Relaxed point defects in MgLi2Ga4Te8 (P1)

Each is one defect in a periodic cell, named by the atoms that it adds and removes. Nearby atoms may have rearranged, and its site needn't be the most stable one. Unless it was free, the lattice is the bulk crystal's, which may come from another functional.

Li in place of one Te atom (Ga16Li9Mg4Te31, charge +3), relaxed in r2SCAN:
60
Lattice="0.0027 12.5899 0.0036 -12.5985 -0.0027 -0.0012 6.299 -6.2902 11.8377" pbc="T T T"
Li -6.202 0.048 0.111
Li -6.368 6.298 0.072
Te -11.025 7.964 1.377
Te -11.071 1.664 1.452
Te -7.836 4.561 1.542
Te -4.73 7.962 1.457
Te -7.808 10.942 1.505
Te -1.757 10.97 1.61
Te -4.465 1.555 1.684
Li -9.428 -0.027 2.944
Li -9.401 6.314 2.891
Li -3.179 6.256 2.852
Ga -0.018 9.481 2.867
Ga -6.263 3.009 2.955
Ga -6.251 9.441 3.003
Ga 0.384 2.796 3.456
Te -4.749 -1.43 4.324
Te -1.471 7.784 4.34
Te 1.518 -1.645 4.388
Te -1.557 1.385 4.36
Te -4.787 4.685 4.411
Te -7.743 7.847 4.435
Te -7.766 1.516 4.482
Te 1.556 4.776 4.505
Li -9.353 -3.135 5.949
Ga 0.04 -0.108 5.896
Mg -3.242 9.399 5.873
Ga -6.326 -0.104 5.979
Li -9.317 3.148 6.035
Mg -3.169 3.066 6.021
Ga -6.301 6.281 5.964
Ga -0.015 6.306 5.988
Te 1.589 1.381 7.345
Te -1.508 -1.596 7.414
Te 1.631 7.742 7.387
Te -7.638 4.697 7.521
Te -1.555 4.811 7.499
Te -4.847 7.838 7.525
Te -7.697 -1.644 7.555
Te -4.825 1.428 7.611
Ga 3.216 -0.118 8.783
Ga 3.228 6.167 8.782
Ga -3.081 -0.096 8.873
Li 0.097 3.07 8.91
Ga -3.226 6.333 8.918
Li 0.046 -3.25 8.952
Te 4.661 -4.603 10.134
Te 4.486 1.804 10.068
Te -4.681 -1.734 10.198
Te -4.697 4.595 10.258
Te -1.693 -4.769 10.432
Te 1.653 -1.506 10.415
Te -1.661 1.548 10.359
Te 1.653 4.789 10.354
Mg -5.675 0.837 10.71
Ga 2.716 -3.564 11.457
Ga -3.119 -3.074 11.827
Ga -3.075 3.24 11.836
Ga 3.105 3.181 11.824
Mg 6.138 6.215 11.764

Li in place of one Te atom (Ga16Li9Mg4Te31, charge -1), relaxed in r2SCAN:
60
Lattice="0.0027 12.5899 0.0036 -12.5985 -0.0027 -0.0012 6.299 -6.2902 11.8377" pbc="T T T"
Ga -9.436 3.099 0.01
Li -6.005 0.052 0.194
Mg -0.585 5.464 0.151
Te -4.317 1.926 1.421
Te -11.13 7.805 1.398
Te -7.854 4.617 1.47
Te -4.655 7.846 1.463
Te -7.857 10.814 1.468
Te -11.079 1.779 1.563
Te -1.652 10.941 1.581
Ga -0.233 3.762 2.67
Li -2.939 5.97 2.69
Ga -6.151 3.084 2.798
Li -9.463 -0.045 2.906
Ga 0.032 9.425 2.897
Li -9.439 6.289 3.001
Ga -6.243 9.341 2.966
Te -1.487 1.609 4.13
Te -4.745 -1.48 4.221
Te -7.681 1.532 4.298
Te -1.443 7.726 4.348
Te -4.76 4.742 4.396
Te 1.476 -1.624 4.46
Te 1.59 4.687 4.504
Te -7.712 7.815 4.501
Ga -0.026 0.156 5.754
Mg -3.196 9.41 5.823
Ga -6.29 -0.063 5.87
Mg -3.115 3 5.875
Li -9.227 3.168 5.877
Ga 0.156 6.253 5.939
Li -9.375 -3.147 6.005
Ga -6.238 6.251 6.027
Te -1.636 -1.391 7.336
Te 1.63 1.551 7.268
Te -1.534 4.796 7.429
Te -7.741 -1.518 7.469
Te -4.884 1.53 7.474
Te -7.679 4.702 7.547
Te 1.619 7.745 7.477
Te -4.753 7.832 7.533
Li -0.096 -3.189 8.796
Ga 3.124 -0.009 8.774
Ga -3.316 -0.009 8.903
Li 0.06 3.083 8.897
Ga -3.135 6.293 8.95
Ga 3.3 6.251 8.913
Te 1.586 -1.582 10.139
Te 4.706 -4.599 10.232
Te -4.692 4.595 10.247
Te -4.735 -1.786 10.283
Te -1.721 1.516 10.324
Te -1.59 -4.792 10.441
Te 4.722 1.406 10.383
Te 1.775 4.653 10.374
Li 0.024 -0.065 11.732
Mg 6.277 -6.247 11.799
Ga 3.505 -2.574 11.777
Ga 3.262 3.047 11.829
Ga -3.199 3.086 11.825

Li in place of one Te atom (Ga16Li9Mg4Te31, charge +2, atomic moments summing to 0.6 μB), relaxed in r2SCAN:
60
Lattice="0.0027 12.5899 0.0036 -12.5985 -0.0027 -0.0012 6.299 -6.2902 11.8377" pbc="T T T"
Ga -9.449 3.136 0.001
Li -6.21 0.042 0.114
Li -6.369 6.311 0.083
Te -11.071 1.654 1.422
Te -11.027 7.974 1.368
Te -7.842 4.543 1.5
Te -4.701 7.957 1.463
Te -7.811 10.93 1.513
Te -1.743 10.988 1.567
Te -4.483 1.565 1.692
Li -9.457 -0.001 2.9
Li -3.137 6.239 2.871
Li -9.386 6.302 2.866
Ga -0.033 9.49 2.858
Ga -6.287 3.023 2.96
Ga -6.242 9.43 3.005
Ga 0.827 2.374 3.944
Te -4.762 -1.422 4.324
Te 1.467 -1.613 4.38
Te -1.616 1.374 4.352
Te -4.794 4.689 4.421
Te 1.519 4.864 4.421
Te -7.743 7.842 4.429
Te -1.478 7.82 4.357
Te -7.801 1.542 4.492
Li -9.377 -3.118 5.908
Ga -0.104 -0.125 5.881
Mg -3.258 9.411 5.883
Ga -6.345 -0.085 5.975
Mg -3.153 3.039 6.003
Li -9.384 3.28 5.979
Ga -6.304 6.283 5.974
Ga 0.044 6.329 5.957
Te 1.546 1.374 7.274
Te -1.542 4.831 7.447
Te 1.636 7.792 7.409
Te -7.725 -1.634 7.536
Te -1.528 -1.647 7.478
Te -7.643 4.708 7.538
Te -4.846 7.837 7.535
Te -4.829 1.422 7.62
Ga 3.182 -0.091 8.741
Ga 3.228 6.2 8.783
Ga -3.102 -0.112 8.895
Li 0.083 3.076 8.863
Ga -3.189 6.327 8.898
Li 0.079 -3.235 8.992
Te 4.473 1.81 10.046
Te 4.661 -4.595 10.153
Te -4.691 -1.735 10.221
Te -4.676 4.587 10.219
Te -1.655 1.549 10.347
Te 1.641 4.793 10.334
Te -1.66 -4.772 10.407
Te 1.664 -1.478 10.428
Mg -5.701 0.82 10.722
Ga 2.708 -3.556 11.465
Ga -3.074 3.243 11.819
Ga 3.104 3.196 11.806
Mg 6.209 6.24 11.761

Mg in place of one Te atom (Ga16Li8Mg5Te31, charge +2), relaxed in r2SCAN:
60
Lattice="0.0027 12.5899 0.0036 -12.5985 -0.0027 -0.0012 6.299 -6.2902 11.8377" pbc="T T T"
Mg -0.029 0.047 0.004
Ga -9.536 3.133 0.035
Li -6.324 6.301 0.033
Li -6.175 -0.029 0.079
Te -7.858 4.582 1.464
Te -4.518 7.776 1.513
Te -7.753 10.843 1.517
Te -4.457 1.571 1.61
Te -11.328 1.978 1.569
Te -10.913 7.963 1.559
Te -1.682 10.962 1.577
Li -9.538 0.083 2.793
Ga -6.273 3.032 2.847
Mg -2.706 5.829 2.81
Ga -0.642 3.735 2.869
Ga 0.022 9.525 2.923
Ga -6.162 9.327 3.006
Li -9.423 6.141 3.086
Te -1.575 1.486 4.237
Te -4.702 -1.476 4.261
Te 1.539 -1.569 4.415
Te -7.749 1.511 4.367
Te -4.757 4.67 4.376
Te -7.699 7.793 4.45
Te -1.439 7.814 4.4
Te 1.377 4.636 4.46
Ga 0.033 0.115 5.782
Mg -3.218 -3.137 5.924
Ga -6.277 -0.078 5.879
Li -9.337 3.185 5.878
Li -9.372 9.418 5.942
Mg -3.122 2.98 5.962
Ga -6.245 6.27 5.987
Ga 0.112 6.271 5.976
Te 1.654 1.465 7.339
Te -7.678 -1.625 7.444
Te -1.5 -1.439 7.368
Te -4.88 1.494 7.517
Te -7.641 4.658 7.475
Te -1.559 4.816 7.454
Te 1.629 7.742 7.477
Te -4.792 7.811 7.543
Ga 3.274 -0.086 8.711
Ga -3.174 -0.004 8.826
Ga 3.272 6.143 8.792
Li 0.078 3.092 8.878
Li -0.022 -3.176 8.954
Ga -3.17 6.29 8.954
Te 4.717 -4.623 10.102
Te -4.674 -1.756 10.145
Te 4.68 1.683 10.142
Te -1.67 1.546 10.332
Te -4.695 4.608 10.299
Te 1.721 -1.487 10.364
Te 1.744 4.687 10.366
Te -1.693 -4.77 10.48
Ga 2.77 -3.56 11.398
Mg -5.932 0.325 11.394
Ga 3.237 3.093 11.822
Ga -3.068 3.201 11.818

Mg in place of one Te atom (Ga16Li8Mg5Te31, charge +4), loosely relaxed in r2SCAN:
60
Lattice="0.0027 12.5899 0.0036 -12.5985 -0.0027 -0.0012 6.299 -6.2902 11.8377" pbc="T T T"
Ga -9.441 3.13 0.007
Te -7.852 4.654 1.417
Te -7.982 10.938 1.378
Te -4.596 1.607 1.508
Te -11.072 1.667 1.459
Te -1.777 4.703 1.496
Te -4.592 7.873 1.466
Te -10.975 7.955 1.482
Te -1.711 10.934 1.536
Ga -5.932 9.828 2.375
Ga -6.258 3.099 2.819
Ga -0.177 3.147 2.879
Ga -0.076 9.422 2.912
Li -9.491 -0.017 2.99
Li -9.568 6.137 2.962
Te -1.577 7.638 4.138
Te -4.699 -1.41 4.183
Te -1.66 1.395 4.159
Te -4.78 4.876 4.189
Te -7.756 1.593 4.326
Te 1.433 -1.643 4.396
Te 1.362 4.593 4.406
Mg -3.138 9.372 5.632
Ga -6.24 0.041 5.745
Ga -0.062 0.039 5.731
Li -9.467 3.078 5.82
Mg -3.201 3.089 5.771
Ga -0.071 6.278 5.796
Ga -6.093 5.72 6.205
Li 2.142 -2.288 6.934
Te -7.852 -1.504 7.179
Te 1.663 7.664 7.173
Te -1.592 -1.534 7.287
Te 1.563 1.419 7.287
Te -4.754 7.704 7.327
Te -4.87 1.524 7.421
Te -1.602 4.798 7.372
Te -7.887 4.572 7.506
Li -0.04 -3.361 8.741
Ga -3.157 0.036 8.716
Mg -6.383 -3.155 8.784
Ga 3.233 0.024 8.793
Li 0.031 3.089 8.782
Ga 3.086 6.192 8.784
Ga -3.156 6.221 8.953
Te 1.706 -1.656 10.121
Te 4.736 1.694 10.12
Te -4.738 4.504 10.129
Te 4.588 -4.783 10.286
Te -4.639 -1.588 10.276
Te -1.64 1.506 10.251
Te 1.642 4.665 10.317
Te -1.694 -4.747 10.352
Li 0.096 -0.043 11.706
Ga -3.148 3.077 11.678
Ga 3.206 3.095 11.74
Li 0.063 -6.254 11.823
Ga 3.082 -3.139 11.792
Mg 6.197 0.034 11.82
Mg -6.285 6.135 11.799

Mg in place of one Te atom (Ga16Li8Mg5Te31, charge -2), relaxed in r2SCAN:
60
Lattice="0.0027 12.5899 0.0036 -12.5985 -0.0027 -0.0012 6.299 -6.2902 11.8377" pbc="T T T"
Mg -0.014 0.053 0.006
Ga -9.597 3.178 0.052
Mg -0.474 6.162 0.101
Ga -9.428 9.49 0.073
Ga -2.818 3.494 0.385
Te -11.089 7.853 1.383
Te -4.6 1.583 1.459
Te -7.876 4.587 1.47
Te -4.542 7.847 1.476
Te -1.662 10.907 1.545
Te -7.766 10.994 1.48
Te -11.252 1.904 1.634
Mg -2.382 5.72 2.266
Ga -6.241 2.968 2.813
Li -9.531 0.074 2.922
Ga -6.165 9.426 2.896
Ga 0.006 9.393 2.89
Ga -0.609 3.635 2.982
Li -9.499 6.214 2.988
Te -4.653 4.71 4.201
Te -4.713 -1.463 4.292
Te -1.58 1.297 4.323
Te -7.677 7.821 4.336
Te 1.486 -1.665 4.43
Te -1.464 7.73 4.389
Te -7.763 1.576 4.451
Te 1.517 4.645 4.55
Ga -6.184 6.262 5.841
Ga -6.3 -0.067 5.915
Ga -0.067 -0.072 5.896
Mg -3.118 2.981 5.855
Li -9.324 9.396 5.918
Mg -3.17 9.432 5.894
Li -9.329 3.186 6.032
Ga 0.17 6.286 5.976
Te 1.57 1.419 7.303
Te -7.604 4.768 7.449
Te -1.572 4.825 7.421
Te -7.75 -1.572 7.466
Te -1.57 -1.561 7.546
Te -4.852 1.524 7.499
Te -4.819 7.834 7.465
Te 1.659 7.791 7.489
Ga 3.134 -0.069 8.812
Li 0.049 3.078 8.858
Ga -3.225 6.308 8.909
Ga 3.389 6.311 8.89
Li 0.044 -3.22 9.037
Ga -3.265 0.009 8.956
Te 4.71 1.69 10.045
Te 4.705 -4.565 10.346
Te -4.82 -1.643 10.315
Te 1.728 -1.59 10.349
Te -4.696 4.618 10.287
Te 1.779 4.7 10.276
Te -1.774 -4.735 10.441
Te -1.695 1.573 10.374
Ga 3.251 3.069 11.727
Li 0.046 -0.036 11.781
Li 0.129 6.331 11.77

Mg in place of one Te atom (Ga16Li8Mg5Te31, charge -1, atomic moments summing to 0.4 μB), relaxed in r2SCAN:
60
Lattice="0.0027 12.5899 0.0036 -12.5985 -0.0027 -0.0012 6.299 -6.2902 11.8377" pbc="T T T"
Mg -0.053 0.089 0.013
Li -6.062 0.062 0.134
Ga -9.562 3.161 0.068
Ga -2.807 3.725 0.098
Mg -0.473 5.998 0.071
Te -4.385 1.843 1.447
Te -11.107 7.822 1.382
Te -7.866 4.616 1.471
Te -4.547 7.791 1.483
Te -7.8 10.851 1.472
Te -11.251 1.911 1.647
Te -1.666 10.909 1.564
Mg -2.466 5.596 2.397
Ga -6.187 3.045 2.804
Li -9.524 0.016 2.883
Ga -6.185 9.341 2.937
Ga 0.006 9.389 2.89
Ga -0.521 3.655 3.043
Li -9.473 6.237 3
Te -4.722 -1.471 4.227
Te -1.568 1.358 4.3
Te -7.719 1.552 4.348
Te -4.674 4.735 4.302
Te 1.485 -1.677 4.435
Te -1.47 7.689 4.352
Te -7.69 7.801 4.426
Te 1.54 4.662 4.557
Mg -3.186 9.417 5.834
Ga -6.3 -0.076 5.868
Ga -0.043 -0.025 5.863
Mg -3.119 2.977 5.901
Li -9.25 3.174 5.96
Ga -6.189 6.278 5.953
Ga 0.153 6.278 5.986
Li -9.349 9.406 5.963
Te 1.589 1.483 7.259
Te -1.566 4.82 7.45
Te -7.745 -1.548 7.453
Te -1.606 -1.526 7.473
Te -4.889 1.51 7.483
Te -7.638 4.77 7.517
Te 1.623 7.783 7.506
Te -4.779 7.86 7.516
Ga 3.126 -0.029 8.747
Ga -3.302 -0.015 8.917
Li 0.064 3.092 8.88
Ga 3.332 6.31 8.929
Li -0.061 -3.246 8.976
Ga -3.194 6.311 8.958
Te 4.699 1.607 10.141
Te 1.64 -1.556 10.211
Te 4.705 -4.519 10.293
Te -4.805 -1.712 10.294
Te -1.722 1.548 10.322
Te -4.73 4.628 10.29
Te 1.758 4.7 10.351
Te -1.72 -4.777 10.519
Li 0.024 -0.026 11.753
Ga -3.175 3.144 11.837
Ga 3.244 3.055 11.772

Ga in place of one Te atom (Ga17Li8Mg4Te31, charge +1), relaxed in r2SCAN:
60
Lattice="0.0027 12.5899 0.0036 -12.5985 -0.0027 -0.0012 6.299 -6.2902 11.8377" pbc="T T T"
Li -6.135 0.089 0.149
Ga -9.477 3.185 0.065
Li -6.24 6.364 0.069
Ga -3.201 9.466 0.063
Ga -1.84 3.906 1.531
Te -7.817 4.601 1.501
Te -10.955 8.034 1.532
Te -7.811 10.941 1.497
Te -11.125 1.722 1.56
Te -4.384 1.737 1.587
Te -4.57 7.891 1.608
Te -1.696 11.016 1.598
Ga -6.177 3.104 2.946
Li -9.467 -0.027 2.978
Li -9.402 6.239 2.993
Ga -6.231 9.395 2.956
Ga -0.079 9.488 2.985
Ga -0.152 3.179 3.182
Te -1.558 7.675 4.221
Te -4.76 -1.428 4.275
Te -4.685 4.814 4.307
Te -1.569 1.351 4.443
Te -7.716 1.563 4.408
Te 1.485 -1.64 4.494
Te 1.472 4.709 4.5
Te -7.73 7.851 4.457
Mg -3.211 9.379 5.78
Ga -6.291 -0.05 5.93
Li -9.324 3.187 5.918
Ga -6.237 6.269 5.933
Ga -0.012 6.35 5.906
Li -9.344 -3.146 6.004
Ga 0.012 -0.047 5.971
Mg -3.201 3.09 5.95
Te 1.593 1.506 7.332
Te -1.606 -1.559 7.441
Te 1.594 7.754 7.399
Te -7.715 -1.54 7.524
Te -7.671 4.726 7.482
Te -1.569 4.845 7.461
Te -4.816 7.861 7.502
Te -4.87 1.515 7.554
Ga 3.189 -0.005 8.758
Ga 3.221 6.204 8.804
Li -0.059 -3.295 8.903
Ga -3.2 -0.01 8.88
Li 0.041 3.114 8.92
Ga -3.218 6.337 8.916
Te 4.638 -4.589 10.128
Te -4.731 -1.733 10.24
Te 1.525 -1.468 10.171
Te 4.546 1.778 10.178
Te -4.73 4.612 10.23
Te -1.694 1.551 10.379
Te 1.67 4.766 10.373
Te -1.723 -4.769 10.486
Mg -5.948 0.504 11.289
Ga 3.008 -3.033 11.538
Ga -3.104 3.267 11.809
Mg 6.2 6.315 11.767

Ga in place of one Te atom (Ga17Li8Mg4Te31, charge +3), relaxed in r2SCAN:
60
Lattice="0.0027 12.5899 0.0036 -12.5985 -0.0027 -0.0012 6.299 -6.2902 11.8377" pbc="T T T"
Ga -9.465 3.227 0.015
Ga -3.197 9.44 0.016
Li -6.146 0.106 0.115
Li -6.299 6.419 0.118
Te -7.774 10.955 1.449
Te -11.151 1.726 1.478
Te -7.833 4.615 1.494
Te -10.959 8.048 1.481
Te -4.549 7.876 1.593
Te -1.74 10.996 1.583
Te -4.312 1.785 1.687
Ga -2.522 4.222 2.673
Li -9.479 -0.068 2.91
Li -9.398 6.284 2.946
Ga -6.177 9.439 2.908
Ga -0.106 9.46 2.921
Ga -6.292 3.09 2.952
Ga 0.129 2.99 3.328
Te -1.58 7.642 4.194
Te -4.725 -1.394 4.254
Te 1.45 -1.638 4.416
Te -1.593 1.4 4.427
Te -7.755 1.508 4.401
Te -4.75 4.737 4.376
Te -7.725 7.913 4.387
Te 1.493 4.783 4.501
Mg -3.187 9.396 5.742
Li -9.376 -3.118 5.939
Ga -6.288 -0.085 5.919
Li -9.302 3.164 5.935
Ga -0.057 6.389 5.931
Ga 0.059 -0.064 5.957
Ga -6.299 6.451 5.986
Mg -3.212 3.084 6.093
Te 1.606 1.475 7.35
Te -1.565 -1.547 7.403
Te -7.627 4.752 7.44
Te 1.599 7.776 7.386
Te -7.704 -1.598 7.489
Te -1.562 4.868 7.486
Te -4.788 7.934 7.518
Te -4.889 1.465 7.584
Ga 3.274 -0.022 8.732
Ga 3.205 6.175 8.745
Li 0.017 -3.176 8.95
Ga -3.164 -0.04 8.868
Li 0.06 3.12 8.926
Ga -3.21 6.372 8.925
Te 4.689 -4.593 10.061
Te 4.565 1.858 10.076
Te -4.721 -1.726 10.206
Te -4.709 4.632 10.213
Te 1.68 -1.398 10.356
Te -1.685 1.554 10.35
Te 1.677 4.794 10.369
Te -1.693 -4.718 10.457
Mg -5.869 0.614 11.126
Ga 2.765 -3.461 11.315
Mg 6.153 6.242 11.747
Ga -3.083 3.276 11.786

Ga in place of one Te atom (Ga17Li8Mg4Te31, charge +5), loosely relaxed in r2SCAN:
60
Lattice="0.0027 12.5899 0.0036 -12.5985 -0.0027 -0.0012 6.299 -6.2902 11.8377" pbc="T T T"
Li -6.278 0.05 0.111
Te -4.72 7.897 1.406
Te -11.172 1.773 1.522
Te -7.967 4.696 1.507
Te -1.749 4.735 1.501
Te -11.08 7.995 1.535
Te -7.983 10.929 1.55
Te -1.846 11 1.597
Te -4.603 1.626 1.654
Ga -5.948 9.875 2.637
Ga -6.441 3.022 2.775
Ga -0.097 9.577 2.873
Li -9.591 0.083 3.035
Li -9.687 6.168 2.989
Ga -3.208 6.379 2.999
Ga -0.184 3.163 3.082
Te -1.69 1.407 4.286
Te -4.73 -1.334 4.377
Te -4.886 4.818 4.381
Te 1.361 -1.588 4.467
Te -7.841 1.641 4.456
Te 1.318 4.687 4.54
Te -1.594 7.869 4.46
Ga -0.098 0.063 5.91
Mg -3.351 -3.097 6.035
Ga -6.403 0.048 5.956
Mg -3.188 3.05 5.954
Li 3.106 3.171 5.956
Li 3.035 -3.004 6.064
Ga -0.081 6.232 6.065
Ga -6.054 6.001 6.455
Te 1.535 1.462 7.376
Te 1.533 7.755 7.413
Te -7.736 -1.576 7.471
Te -1.651 -1.416 7.476
Te -4.958 1.605 7.526
Te -1.724 4.858 7.54
Te -7.896 4.724 7.559
Te -4.96 7.933 7.715
Ga 3.162 -0.069 8.771
Li -0.083 -3.184 8.904
Ga -3.324 0.074 8.894
Li -0.015 3.119 8.882
Ga 3.126 6.322 8.964
Ga -3.277 6.366 9.092
Te 4.67 1.704 10.084
Te 4.594 -4.499 10.237
Te -4.803 -1.693 10.19
Te 1.586 -1.515 10.305
Te -4.819 4.625 10.303
Te -1.757 1.592 10.353
Te 1.614 4.725 10.4
Te -1.733 -4.694 10.504
Mg -6.354 0.088 11.685
Ga 3.265 3.161 11.691
Mg 6.113 -6.252 11.82
Ga 2.914 -3.178 11.765
Ga -3.271 -3.039 11.835
Li -0.143 -0.058 11.755
Ga -3.219 3.174 11.788

Ga in place of one Te atom (Ga17Li8Mg4Te31, charge -1), relaxed in r2SCAN:
60
Lattice="0.0027 12.5899 0.0036 -12.5985 -0.0027 -0.0012 6.299 -6.2902 11.8377" pbc="T T T"
Li -6.23 0.069 -0.001
Ga -9.51 3.185 0.016
Li -6.23 6.303 0.048
Ga -3.088 3.219 0.211
Ga -1.334 4.631 1.201
Te -7.874 4.596 1.498
Te -10.96 8.021 1.485
Te -7.801 10.95 1.469
Te -4.64 1.57 1.582
Te -11.093 1.735 1.551
Te -4.559 7.892 1.565
Te -1.683 10.989 1.565
Ga -6.271 3.04 2.938
Ga -6.211 9.399 2.923
Ga -0.047 9.474 2.947
Li -9.463 -0.016 2.951
Ga -0.268 3.35 3.005
Li -9.477 6.213 3.015
Te -1.503 7.662 4.225
Te -4.767 -1.472 4.315
Te -1.574 1.409 4.343
Te -4.753 4.783 4.265
Te -7.747 7.858 4.404
Te 1.469 -1.611 4.465
Te -7.793 1.541 4.483
Te 1.515 4.623 4.556
Mg -3.166 9.356 5.792
Ga -0.032 0.009 5.91
Mg -3.215 3.072 5.869
Ga -6.263 6.261 5.891
Ga 0.076 6.321 5.888
Li -9.355 -3.133 5.975
Ga -6.319 -0.075 5.96
Li -9.352 3.145 6.058
Te -1.569 -1.545 7.422
Te 1.57 1.426 7.403
Te -1.587 4.85 7.398
Te 1.607 7.775 7.423
Te -4.856 1.516 7.519
Te -7.681 4.774 7.492
Te -4.837 7.859 7.463
Te -7.746 -1.567 7.55
Li 0.031 -3.191 8.937
Ga 3.159 -0.078 8.896
Ga -3.198 -0.002 8.879
Li 0.014 3.124 8.868
Ga -3.223 6.344 8.87
Ga 3.254 6.263 8.864
Te 4.623 1.789 10.111
Te -4.719 -1.658 10.235
Te -4.698 4.608 10.212
Te 4.628 -4.603 10.268
Te 1.672 4.741 10.333
Te -1.729 -4.718 10.384
Te 1.659 -1.599 10.391
Te -1.661 1.552 10.365
Mg -6.355 0.185 11.71
Ga 3.141 3.141 11.824
Ga -3.096 3.239 11.8
Mg 6.256 6.316 11.775

Ga in place of one Te atom (Ga17Li8Mg4Te31, charge -3), relaxed in r2SCAN:
60
Lattice="0.0027 12.5899 0.0036 -12.5985 -0.0027 -0.0012 6.299 -6.2902 11.8377" pbc="T T T"
Li -6.291 0.053 0.048
Ga -3.186 3.135 0.017
Ga -8.981 3.593 0.222
Li -6.208 6.351 0.158
Te -10.981 1.774 1.445
Te -11.145 7.991 1.376
Te -4.463 7.925 1.5
Te -7.824 10.864 1.501
Te -1.696 11.006 1.46
Te -4.801 1.842 1.585
Te -1.698 4.696 1.566
Te -7.685 5.525 2.335
Li -9.407 0.041 2.894
Ga -0.089 3.081 2.909
Ga -0.118 9.491 2.896
Ga -6.167 3.5 3.138
Ga -6.306 9.131 3.071
Li -9.96 6.584 3.308
Te -4.766 -1.487 4.227
Te -1.614 1.329 4.208
Ga -7.795 7.576 4.274
Te -1.564 7.743 4.294
Te 1.468 -1.623 4.377
Te -7.693 1.673 4.401
Te 1.382 4.589 4.51
Te -4.51 4.853 4.588
Li -9.428 9.186 5.643
Ga -6.289 -0.069 5.829
Ga -0.043 -0.036 5.828
Mg -3.102 2.956 5.924
Ga -0.051 6.271 5.921
Ga -6.362 6.38 5.85
Mg -3.272 9.401 5.862
Li -9.313 3.182 6.018
Te -7.848 -1.637 7.261
Te 1.55 1.425 7.322
Te -1.589 -1.503 7.419
Te 1.57 7.745 7.365
Te -4.868 1.487 7.471
Te -1.509 4.697 7.463
Te -4.8 7.804 7.528
Te -7.688 4.752 7.571
Ga 3.167 -0.14 8.729
Ga 3.212 6.23 8.823
Li -0.042 -3.294 8.929
Ga -3.288 -0.016 8.911
Ga -3.147 6.302 8.881
Li 0.074 3.047 8.96
Te 4.67 1.609 10.042
Te 4.63 -4.595 10.233
Te -4.694 -1.73 10.219
Te -4.708 4.578 10.192
Te 1.636 -1.59 10.319
Te -1.726 -4.797 10.397
Te -1.701 1.51 10.387
Te 1.689 4.742 10.369
Mg -6.392 -0.097 11.634
Ga 3.205 3.069 11.73
Mg -6.269 -6.254 11.77
Ga -3.124 3.24 11.809

Ga in place of one Te atom (Ga17Li8Mg4Te31, charge +2, atomic moments summing to 0.6 μB), loosely relaxed in r2SCAN:
60
Lattice="0.0027 12.5899 0.0036 -12.5985 -0.0027 -0.0012 6.299 -6.2902 11.8377" pbc="T T T"
Ga -3.169 9.47 0.016
Ga -9.503 3.201 0.051
Li -6.27 6.404 0.134
Te -7.807 4.558 1.497
Te -10.948 8.024 1.472
Te -7.807 10.991 1.477
Te -4.482 1.534 1.643
Te -11.205 1.8 1.559
Te -4.546 7.93 1.593
Te -1.695 11.006 1.58
Ga -2.517 3.984 2.188
Ga -6.262 2.988 2.942
Li -9.43 6.21 2.942
Ga -6.195 9.464 2.909
Ga -0.071 9.464 2.928
Li -9.498 0.027 2.951
Ga -0.22 3.171 3.21
Te -4.59 4.666 4.179
Te -1.552 7.672 4.202
Te -4.755 -1.398 4.297
Te -7.699 7.847 4.342
Te 1.512 -1.666 4.422
Te -1.584 1.293 4.453
Te -7.773 1.551 4.494
Te 1.426 4.718 4.487
Mg -3.154 9.415 5.753
Li -9.307 -3.158 5.935
Ga 0.085 -0.09 5.94
Ga -6.212 6.384 5.886
Ga -0.007 6.39 5.912
Ga -6.305 -0.072 5.975
Mg -3.161 3.034 6.005
Li -9.354 3.22 5.99
Te -1.524 -1.57 7.431
Te 1.62 1.438 7.355
Te -7.601 4.799 7.436
Te -1.559 4.86 7.448
Te 1.622 7.799 7.392
Te -7.705 -1.604 7.54
Te -4.776 7.892 7.46
Te -4.854 1.485 7.601
Ga 3.23 -0.061 8.799
Ga 3.273 6.281 8.792
Ga -3.123 -0.036 8.871
Li 0.062 3.109 8.878
Ga -3.217 6.337 8.898
Li 0.02 -3.253 8.976
Te 4.562 1.827 10.094
Te 4.665 -4.513 10.212
Te -4.695 -1.726 10.192
Te -4.723 4.63 10.229
Te 1.598 -1.449 10.347
Te 1.728 4.773 10.303
Te -1.659 1.568 10.371
Te -1.749 -4.742 10.453
Mg -5.836 0.619 11.086
Ga 2.912 -3.209 11.673
Li 0.093 -6.266 11.816
Ga -3.082 3.283 11.799
Mg 6.209 6.312 11.784

Ga in place of one Te atom (Ga17Li8Mg4Te31, charge +4, atomic moments summing to 0.6 μB), relaxed in r2SCAN:
60
Lattice="0.0027 12.5899 0.0036 -12.5985 -0.0027 -0.0012 6.299 -6.2902 11.8377" pbc="T T T"
Ga -9.521 3.24 0.001
Li -6.324 0.097 0.141
Te -1.588 4.604 1.432
Te -4.814 8.05 1.425
Te -11.081 1.683 1.499
Te -7.94 4.693 1.526
Te -11.075 8.004 1.521
Te -8.134 11.065 1.538
Te -1.817 11.005 1.589
Te -4.61 1.646 1.667
Ga -5.978 10.114 2.486
Ga -3.244 6.29 2.831
Ga -6.4 3.066 2.865
Ga -0.119 9.54 2.895
Ga -0.082 3.098 3.041
Li -9.659 6.192 2.99
Li -9.62 0.089 3.148
Te -1.643 1.409 4.276
Te -4.747 -1.288 4.377
Te -1.612 7.831 4.412
Te 1.349 -1.618 4.487
Te -7.845 1.638 4.477
Te 1.352 4.683 4.523
Te -4.911 4.795 4.456
Ga -0.109 0.034 5.92
Mg -3.176 3.038 5.938
Mg -3.38 -3.144 5.951
Ga -6.396 0.064 5.977
Li 3.078 3.142 5.968
Ga -0.094 6.251 6.005
Li 3.029 -2.976 6.113
Ga -6.075 5.888 6.54
Te -1.687 -1.452 7.441
Te 1.513 1.438 7.403
Te 1.513 7.756 7.391
Te -7.728 -1.559 7.503
Te -4.933 1.606 7.543
Te -1.699 4.855 7.514
Te -7.986 4.689 7.603
Te -4.966 7.896 7.686
Ga 3.161 -0.067 8.813
Li -0.045 -3.128 8.875
Ga -3.31 0.057 8.896
Li -0.022 3.128 8.903
Ga 3.054 6.307 8.973
Ga -3.245 6.383 9.06
Te 4.654 1.703 10.133
Te 4.569 -4.544 10.216
Te -4.773 -1.711 10.198
Te -4.811 4.633 10.241
Te -1.687 -4.657 10.443
Te 1.604 -1.508 10.365
Te -1.764 1.595 10.364
Te 1.572 4.729 10.455
Mg -6.327 0.065 11.677
Ga 3.223 3.155 11.735
Ga 2.973 -3.19 11.79
Li -0.116 0.005 11.797
Ga -3.234 3.205 11.772
Mg 6.13 6.319 11.79
